Relaxed crystal structures

InSnS2 (R-3m), relaxed in r2SCAN+rVV10:
{"group": "R-3m", "cell": {"a": 4.002, "c": 19.913}, "sites": [["In", "3a", 0, 0, 0], ["Sn", "3b", 0, 0, 0.5], ["S", "6c", 0, 0, 0.2518]]}

LaSnS (P4/nmm), relaxed in r2SCAN+rVV10:
{"group": "P4/nmm", "origin": 1, "cell": {"a": 4.117, "c": 9.374}, "sites": [["Sn", "2a", 0, 0, 0], ["La", "2c", 0, 0.5, 0.313], ["S", "2c", 0, 0.5, 0.6254]]}

BaSnS (P4/nmm), relaxed in r2SCAN+rVV10:
{"group": "P4/nmm", "origin": 1, "cell": {"a": 4.373, "c": 10.2}, "sites": [["Sn", "2a", 0, 0, 0], ["Ba", "2c", 0, 0.5, 0.3419], ["S", "2c", 0, 0.5, 0.6504]]}

InSnS2 (P4/mmm), relaxed in r2SCAN+rVV10:
{"group": "P4/mmm", "cell": {"a": 4.031, "c": 5.702}, "sites": [["In", "1a", 0, 0, 0], ["Sn", "1d", 0.5, 0.5, 0.5], ["S", "1c", 0.5, 0.5, 0], ["S", "1b", 0, 0, 0.5]]}

Sn3S4 (Pm-3m), relaxed in r2SCAN+rVV10:
{"group": "Pm-3m", "cell": {"a": 5.471}, "sites": [["Sn", "3c", 0, 0.5, 0.5], ["S", "1b", 0.5, 0.5, 0.5], ["S", "3d", 0.5, 0, 0]]}

CaSn2S4 (Cmmm), relaxed in r2SCAN+rVV10:
{"group": "Cmmm", "cell": {"a": 7.805, "b": 10.44, "c": 3.969}, "sites": [["Ca", "2a", 0, 0, 0], ["Sn", "4f", 0.25, 0.25, 0.5], ["S", "4h", 0.2485, 0, 0.5], ["S", "4i", 0, 0.2648, 0]]}

Sn2S3 (R-3m), relaxed in r2SCAN+rVV10:
{"group": "R-3m", "cell": {"a": 3.857, "c": 26.863}, "sites": [["Sn", "6c", 0, 0, 0.3966], ["S", "3a", 0, 0, 0], ["S", "6c", 0, 0, 0.2197]]}
